Relaxed surfaces of KTlIn2Se4 (P4/mcc)

Miller indices refer to the conventional cell with roughly a = 8.1 Å, c = 6.9 Å. A slab's termination, or an adsorbate's site, needn't be the most stable one. Unless it was free, the lattice is the bulk crystal's, which may come from another functional.

A (110) slab (8 In, 4 K, 16 Se and 4 Tl atoms), relaxed in r2SCAN+rVV10 with the first 8 atoms held:
32
Lattice="6.8866 0 0 0 11.381 0 0 0 26.941" pbc="T T F"
Se 3.443 2.858 12.598
Se 0 8.523 12.598
Tl 1.722 0 13.47
Tl 5.165 0 13.47
K 1.722 5.69 13.47
K 5.165 5.69 13.47
Se 0 2.858 14.343
Se 3.443 8.523 14.343
K 5.165 0 8.069
Tl 5.165 5.69 8.184
Se 3.587 2.846 8.644
Se 6.743 8.535 8.644
In 1.802 2.851 10.536
In 1.641 8.53 10.536
Se 0.076 0.889 10.615
Se 0.031 4.807 10.611
Se 3.413 6.574 10.611
Se 3.367 10.492 10.615
In 5.219 2.818 10.703
In 5.111 8.563 10.703
In 1.776 2.818 16.238
In 1.667 8.563 16.238
Se 3.519 0.889 16.326
Se 3.474 4.807 16.33
Se 6.856 6.574 16.33
Se 6.811 10.492 16.326
In 5.245 2.851 16.405
In 5.085 8.53 16.405
Se 0.144 2.846 18.297
Se 3.299 8.535 18.297
Tl 1.722 5.69 18.757
K 1.722 0 18.872

A (110) slab (8 In, 4 K, 16 Se and 4 Tl atoms), relaxed in r2SCAN+rVV10 with the first 8 atoms held:
32
Lattice="6.8866 0 0 0 11.381 0 0 0 26.068" pbc="T T F"
Se 3.443 2.858 12.598
Se 0 8.523 12.598
Tl 1.722 0 13.47
Tl 5.165 0 13.47
K 1.722 5.69 13.47
K 5.165 5.69 13.47
Se 0 2.858 14.343
Se 3.443 8.523 14.343
Tl 1.722 5.69 7.852
Tl 5.165 5.69 7.852
K 1.722 0 8.063
K 5.165 0 8.063
Se 3.443 2.831 8.561
Se 0 8.55 8.561
Se 0 0.964 10.458
Se 0 4.871 10.488
Se 3.443 6.51 10.488
Se 3.443 10.417 10.458
In 1.738 2.892 10.686
In 5.148 2.892 10.686
In 1.705 8.488 10.686
In 5.181 8.488 10.686
Se 3.443 0.836 16.046
Se 0 10.545 16.046
Se 3.443 4.754 16.2
Se 0 6.627 16.2
In 1.726 2.813 16.379
In 5.16 2.813 16.379
In 1.717 8.568 16.379
In 5.17 8.568 16.379
Se 0 2.676 18.247
Se 3.443 8.705 18.247

A (100) slab (8 In, 4 K, 16 Se and 4 Tl atoms), relaxed in r2SCAN+rVV10 with the first 12 atoms held:
32
Lattice="6.8866 0 0 0 8.0475 0 0 0 30.4206" pbc="T T F"
In 1.722 0 13.19
In 5.165 0 13.19
Tl 1.722 4.024 13.19
Tl 5.165 4.024 13.19
Se 0 1.386 14.593
Se 3.443 6.662 14.593
Se 3.443 2.62 15.828
Se 0 5.427 15.828
K 1.722 0 17.213
K 5.165 0 17.213
In 1.722 4.024 17.213
In 5.165 4.024 17.213
Se 3.443 2.571 7.776
Se 0 5.476 7.776
In 1.722 4.024 9.082
In 5.165 4.024 9.082
K 1.722 0 9.239
K 5.165 0 9.239
Se 0 2.6 10.476
Se 3.443 5.448 10.476
Se 3.443 1.394 11.802
Se 0 6.653 11.802
Se 0 2.629 18.607
Se 3.443 5.419 18.607
Se 3.443 1.398 19.858
Se 0 6.65 19.858
Tl 1.722 4.024 21.12
Tl 5.165 4.024 21.12
In 1.722 0 21.309
In 5.165 0 21.309
Se 0 1.43 22.611
Se 3.443 6.618 22.611

A (310) slab (20 In, 10 K, 40 Se and 10 Tl atoms), relaxed in r2SCAN+rVV10 with the first 52 atoms held:
80
Lattice="6.8866 0 0 0 25.4486 0 0 0 31.8125" pbc="T T F"
In 1.722 3.817 12.083
In 5.165 3.817 12.083
In 1.722 16.542 12.083
In 5.165 16.542 12.083
Se 0 9.8 12.87
Se 3.443 22.502 12.859
Se 0 5.576 12.977
Se 3.443 18.311 12.954
Tl 1.722 0 13.356
Tl 5.165 0 13.356
K 1.722 12.724 13.356
K 5.165 12.724 13.356
Se 0 19.873 13.735
Se 3.443 7.137 13.757
Se 0 15.648 13.842
Se 3.443 2.946 13.853
In 1.722 8.907 14.628
In 5.165 8.907 14.628
In 1.722 21.631 14.628
In 5.165 21.631 14.628
Se 0 2.166 15.415
Se 3.443 14.868 15.403
Se 3.443 10.677 15.499
Se 0 23.39 15.521
K 1.722 5.09 15.901
K 5.165 5.09 15.901
Tl 1.722 17.814 15.901
Tl 5.165 17.814 15.901
Se 0 12.238 16.28
Se 3.443 24.951 16.302
Se 0 8.014 16.387
Se 3.443 20.76 16.398
In 1.722 1.272 17.173
In 5.165 1.272 17.173
In 1.722 13.997 17.173
In 5.165 13.997 17.173
Se 3.443 7.233 17.948
Se 3.443 3.042 18.044
Se 0 19.98 17.959
Se 0 15.755 18.066
Tl 1.722 10.179 18.445
Tl 5.165 10.179 18.445
K 1.722 22.904 18.445
K 5.165 22.904 18.445
Se 0 4.604 18.825
Se 3.443 17.317 18.847
Se 0 0.379 18.932
Se 3.443 13.126 18.943
In 1.722 6.362 19.718
In 5.165 6.362 19.718
In 1.722 19.086 19.718
In 5.165 19.086 19.718
Se 0 24.938 7.73
K 1.713 2.2 8.605
K 5.174 2.2 8.605
Se 3.443 22.152 8.584
In 1.722 23.905 9.43
In 5.165 23.905 9.43
Se 3.443 4.454 10.198
Se 3.443 0.221 10.34
Se 0 17.465 10.344
K 1.735 20.264 10.918
K 5.151 20.264 10.918
Se 0 1.993 11.241
Se 3.443 14.779 11.225
Se 0 23.09 11.206
Se 3.443 25.168 20.493
Se 0 8.085 20.602
Se 3.443 20.929 20.608
Tl 1.717 2.643 20.836
Tl 5.17 2.643 20.836
Se 3.443 5.416 21.436
Se 0 22.593 21.425
Se 0 18.443 21.579
In 1.726 24.417 22.336
In 5.161 24.417 22.336
Se 0 0.682 23.185
Tl 1.718 20.668 23.198
Tl 5.168 20.668 23.198
Se 3.443 23.416 24.01
